Relaxed crystal structures

Sr3CaHf4O12 (P4/mmm), relaxed in HSE06:
{"group": "P4/mmm", "cell": {"a": 4.111, "c": 16.443}, "sites": [["Ca", "1a", 0, 0, 0], ["Sr", "1b", 0, 0, 0.5], ["Sr", "2g", 0, 0, 0.2491], ["Hf", "2h", 0.5, 0.5, 0.1235], ["Hf", "2h", 0.5, 0.5, 0.3746], ["O", "1c", 0.5, 0.5, 0], ["O", "1d", 0.5, 0.5, 0.5], ["O", "2h", 0.5, 0.5, 0.2492], ["O", "4i", 0, 0.5, 0.1226], ["O", "4i", 0, 0.5, 0.3745]]}

BaSr3Ti4O12 (Pmm2), relaxed in HSE06:
{"group": "Pmm2", "cell": {"a": 5.561, "b": 7.81, "c": 5.58}, "sites": [["Ba", "1a", 0, 0, 0], ["Sr", "1b", 0, 0.5, 0.0066], ["Sr", "1c", 0.5, 0, 0.5076], ["Sr", "1d", 0.5, 0.5, 0.5068], ["Ti", "2g", 0, 0.2525, 0.5103], ["Ti", "2h", 0.5, 0.2526, 0.0114], ["O", "1a", 0, 0, 0.4886], ["O", "1b", 0, 0.5, 0.4857], ["O", "1c", 0.5, 0, 0.9867], ["O", "1d", 0.5, 0.5, 0.983], ["O", "4i", 0.2498, 0.2534, 0.7338], ["O", "4i", 0.2536, 0.2551, 0.2375]]}

BaSr3Ti4O12 (Amm2), relaxed in HSE06:
{"group": "Amm2", "cell": {"a": 15.62, "b": 5.561, "c": 5.58}, "sites": [["Ba", "2a", 0, 0, -0.0024], ["Sr", "2b", 0.5, 0, 0.0046], ["Sr", "4c", 0.2523, 0, 0.0038], ["Ti", "4c", 0.1287, 0, 0.508], ["Ti", "4c", 0.3761, 0, 0.5085], ["O", "2a", 0, 0, 0.4879], ["O", "2b", 0.5, 0, 0.4813], ["O", "4c", 0.2522, 0, 0.4816], ["O", "8f", 0.1302, 0.2523, 0.2333], ["O", "8f", 0.3762, 0.2517, 0.2329]]}

Sr3CaTi4O12 (P4/mmm), relaxed in HSE06:
{"group": "P4/mmm", "cell": {"a": 3.882, "c": 15.525}, "sites": [["Ca", "1a", 0, 0, 0], ["Sr", "1b", 0, 0, 0.5], ["Sr", "2g", 0, 0, 0.2485], ["Ti", "2h", 0.5, 0.5, 0.1227], ["Ti", "2h", 0.5, 0.5, 0.3743], ["O", "1c", 0.5, 0.5, 0], ["O", "1d", 0.5, 0.5, 0.5], ["O", "2h", 0.5, 0.5, 0.2487], ["O", "4i", 0, 0.5, 0.1215], ["O", "4i", 0, 0.5, 0.3742]]}

BaSr3Hf4O12 (P4/mmm), relaxed in HSE06:
{"group": "P4/mmm", "cell": {"a": 4.133, "c": 16.533}, "sites": [["Ba", "1a", 0, 0, 0], ["Sr", "1b", 0, 0, 0.5], ["Sr", "2g", 0, 0, 0.2514], ["Hf", "2h", 0.5, 0.5, 0.1273], ["Hf", "2h", 0.5, 0.5, 0.3757], ["O", "1c", 0.5, 0.5, 0], ["O", "1d", 0.5, 0.5, 0.5], ["O", "2h", 0.5, 0.5, 0.2512], ["O", "4i", 0, 0.5, 0.1289], ["O", "4i", 0, 0.5, 0.3757]]}

BaSr3Hf4O12 (Pm), relaxed in HSE06:
{"group": "Pm", "cell": {"a": 5.812, "b": 8.211, "c": 5.824, "beta": 89.82}, "sites": [["Sr", "1a", 0, 0, 0], ["Sr", "1a", 0.494, 0, 0.495], ["Sr", "1b", 0.5009, 0.5, 0.4553], ["Ba", "1b", 0.991, 0.5, 0.967], ["Hf", "2c", 0.4956, 0.2473, 0.9759], ["Hf", "2c", 0.9949, 0.2478, 0.4787], ["O", "1a", 0.5628, 0, 0.9518], ["O", "1a", 0.9314, 0, 0.4773], ["O", "1b", 0.0588, 0.5, 0.4729], ["O", "1b", 0.45, 0.5, 0.9998], ["O", "2c", 0.2184, 0.2175, 0.7535], ["O", "2c", 0.2673, 0.2112, 0.2493], ["O", "2c", 0.7145, 0.2855, 0.6965], ["O", "2c", 0.766, 0.2687, 0.2057]]}
